Relaxed point defects in Nb4AlC2 (Cmcm)

Each is one defect in a periodic cell, named by the atoms that it adds and removes. Nearby atoms may have rearranged, and its site needn't be the most stable one. Unless it was free, the lattice is the bulk crystal's, which may come from another functional.

F in place of one C atom (Al10C19FNb40), relaxed in r2SCAN:
70
Lattice="-8.2145 -5.2941 0 16.429 0 0 0 0 11.298" pbc="T T T"
Nb -4.955 -5.274 0.027
Nb 4.955 -5.274 0.027
Nb 8.214 -5.292 0.01
C -1.638 -1.433 0.689
C 1.638 -1.433 0.689
C 4.941 -1.419 0.682
C 11.488 -1.419 0.682
F 8.214 -1.323 0.659
Nb 6.492 -2.875 1.228
Nb 9.937 -2.875 1.228
Nb -3.289 -2.766 1.224
Nb 0 -2.794 1.2
Nb 3.289 -2.766 1.224
Al -4.901 -4.187 2.835
Al -1.629 -4.189 2.811
Al 1.629 -4.189 2.811
Al 4.901 -4.187 2.835
Al 8.214 -4.144 2.815
Nb 1.641 -0.897 2.825
Nb 4.944 -0.923 2.821
Nb 11.485 -0.923 2.821
Nb 14.788 -0.897 2.825
Nb 8.214 -0.974 2.918
Nb -3.278 -2.792 4.437
Nb 0 -2.793 4.435
Nb 3.278 -2.792 4.437
Nb 6.558 -2.813 4.455
Nb 9.871 -2.813 4.455
C 4.924 -1.455 4.962
C 8.214 -1.469 4.991
C 11.505 -1.455 4.962
C -1.639 -1.449 4.958
C 1.639 -1.449 4.958
Nb 6.57 -0.011 5.649
Nb 9.859 -0.011 5.649
Nb 0 -0.011 5.661
Nb 3.283 -0.012 5.651
Nb 13.146 -0.012 5.651
C -3.285 -3.858 6.325
C 0 -3.862 6.336
C 3.285 -3.858 6.325
C 6.574 -3.861 6.355
C 9.855 -3.861 6.355
Nb -1.641 -2.521 6.857
Nb 1.641 -2.521 6.857
Nb 4.928 -2.513 6.86
Nb 8.214 -2.513 6.878
Nb 11.501 -2.513 6.86
Nb -6.573 -4.393 8.493
Nb -3.297 -4.375 8.456
Nb 0 -4.385 8.496
Nb 3.297 -4.375 8.456
Nb 6.573 -4.393 8.493
Al 0 -1.131 8.451
Al 3.288 -1.133 8.456
Al 6.562 -1.111 8.479
Al 9.867 -1.111 8.479
Al 13.141 -1.133 8.456
Nb 8.214 -2.55 10.047
Nb -1.633 -2.472 10.083
Nb 1.633 -2.472 10.083
Nb 4.925 -2.492 10.095
Nb 11.504 -2.492 10.095
C 0 -3.874 10.626
C 6.558 -3.858 10.608
C 9.871 -3.858 10.608
C -3.307 -3.823 10.597
C 3.307 -3.823 10.597
Nb -1.817 -5.183 11.209
Nb 1.817 -5.183 11.209
